Relaxed point defects in ZrN (Fm-3m)

Each is one defect in a periodic cell, named by the atoms that it adds and removes. Nearby atoms may have rearranged, and its site needn't be the most stable one. Unless it was free, the lattice is the bulk crystal's, which may come from another functional.

One interstitial He atom (HeN8Zr8), relaxed in r2SCAN with the lattice free:
17
Lattice="4.6286 0 -4.6286 -4.6286 -4.6286 0 0 4.6286 -4.6286" pbc="T T T"
Zr 2.326 2.331 -9.203
Zr 4.488 4.494 -9.203
Zr 4.488 2.331 -7.04
Zr 2.325 4.494 -7.04
N -0.033 -0.027 -6.933
N 2.218 2.224 -6.933
Zr -0.064 -0.058 -4.651
N 2.218 -0.027 -4.682
N -0.033 2.224 -4.682
Zr 2.249 2.254 -4.651
N -0.118 -2.32 -4.597
N -2.325 -0.113 -4.597
N -2.325 -2.32 -2.39
N -0.118 -0.113 -2.39
Zr -0.064 -2.374 -2.335
Zr -2.38 -0.058 -2.335
He -3.536 -3.53 -1.179
